Relaxed structures: P4/mmm MnPd(110) on Fm-3m Co2MnSn(111)

2 cells of MnPd(110) on 2 of Co2MnSn(111), with [1-10] along [10-1]; the film is strained by +4.4% and +1.0% in the plane and −3.0% along its normal. The learned potential PET-MAD placed the film on the substrate, for up to three pairs of terminations. DFT then relaxed up to 6 Å on each side of the interface, with the rest of the substrate held and the rest of the film rigid, and the same atoms of each slab alone.

The interface (16 Co, 20 Mn, 12 Pd and 8 Sn atoms), relaxed in r2SCAN+rVV10:
56
Lattice="4.197 0 0 0 7.2694 0 0 0 38.4" pbc="T T F"
Sn 2.099 1.212 7.05
Sn 0 4.846 7.05
Co 0 2.423 7.906
Co 2.099 6.058 7.906
Mn 0 0 8.763
Mn 2.099 3.635 8.763
Co 2.099 1.212 9.62
Co 0 4.846 9.62
Sn 0 2.423 10.476
Sn 2.099 6.058 10.476
Co 0 0 11.333
Co 2.099 3.635 11.333
Mn 2.099 1.212 12.19
Mn 0 4.846 12.19
Co 0 2.423 13.046
Co 2.099 6.058 13.046
Sn 0 0 13.903
Sn 2.099 3.635 13.903
Co 2.098 1.214 14.754
Co 0 4.849 14.756
Mn 4.19 2.425 15.629
Mn 2.106 6.059 15.629
Co 4.185 0.001 16.494
Co 2.11 3.638 16.495
Sn 2.063 1.216 17.262
Sn 0.036 4.848 17.267
Co 4.079 2.417 18.497
Co 2.216 6.052 18.5
Mn 1.873 3.612 19.074
Mn 0.229 7.254 19.069
Co 2.4 1.257 19.711
Co 3.886 4.913 19.717
Mn 1.287 5.258 21.349
Mn 0.847 1.614 21.366
Pd 3.096 3.294 21.433
Pd 3.23 6.947 21.445
Mn 3.124 1.507 23.348
Mn 3.205 5.137 23.336
Pd 1.054 3.358 23.369
Pd 1.078 6.987 23.375
Mn 1.056 1.53 25.312
Pd 3.164 3.338 25.328
Mn 1.077 5.163 25.313
Pd 3.167 6.97 25.328
Mn 3.165 1.522 27.288
Pd 1.067 3.339 27.288
Mn 3.165 5.157 27.288
Pd 1.067 6.974 27.288
Mn 1.067 1.522 29.238
Pd 3.165 3.339 29.238
Mn 1.067 5.157 29.238
Pd 3.165 6.974 29.238
Mn 3.165 1.522 31.187
Pd 1.067 3.339 31.187
Mn 3.165 5.157 31.187
Pd 1.067 6.974 31.187

The strained slab of P4/mmm MnPd(110) alone (12 Mn and 12 Pd atoms), relaxed in r2SCAN+rVV10:
24
Lattice="4.197 0 0 0 7.2694 0 0 0 23.04" pbc="T T F"
Mn 1.061 1.407 6.591
Mn 1.061 5.041 6.591
Pd 3.16 3.224 6.693
Pd 3.16 6.859 6.693
Mn 3.16 1.407 8.563
Pd 1.062 3.224 8.567
Mn 3.16 5.041 8.563
Pd 1.062 6.859 8.567
Mn 1.061 1.407 10.527
Pd 3.16 3.224 10.53
Mn 1.061 5.041 10.527
Pd 3.16 6.859 10.53
Mn 3.16 1.407 12.495
Pd 1.062 3.224 12.495
Mn 3.16 5.042 12.495
Pd 1.062 6.859 12.495
Mn 1.062 1.407 14.444
Pd 3.16 3.224 14.444
Mn 1.062 5.042 14.444
Pd 3.16 6.859 14.444
Mn 3.16 1.407 16.394
Pd 1.062 3.224 16.394
Mn 3.16 5.042 16.394
Pd 1.062 6.859 16.394
